Relaxed crystal structures

Nb20Si12C (P-31m), no spin, relaxed in r2SCAN:
{"group": "P-31m", "cell": {"a": 7.556, "c": 10.522}, "sites": [["C", "1a", 0, 0, 0], ["Nb", "2c", "1/3", "2/3", 0], ["Nb", "2d", "1/3", "2/3", 0.5], ["Nb", "4h", "1/3", "2/3", 0.2513], ["Nb", "6k", 0.2403, 0, 0.1216], ["Nb", "6k", 0.7493, 0, 0.374], ["Si", "6k", 0.6001, 0, 0.13], ["Si", "6k", 0.3931, 0, 0.3764]]}

NbO (Pm-3m), no spin, relaxed in r2SCAN:
{"group": "Pm-3m", "cell": {"a": 4.218}, "sites": [["Nb", "3c", 0, 0.5, 0.5], ["O", "3d", 0.5, 0, 0]]}
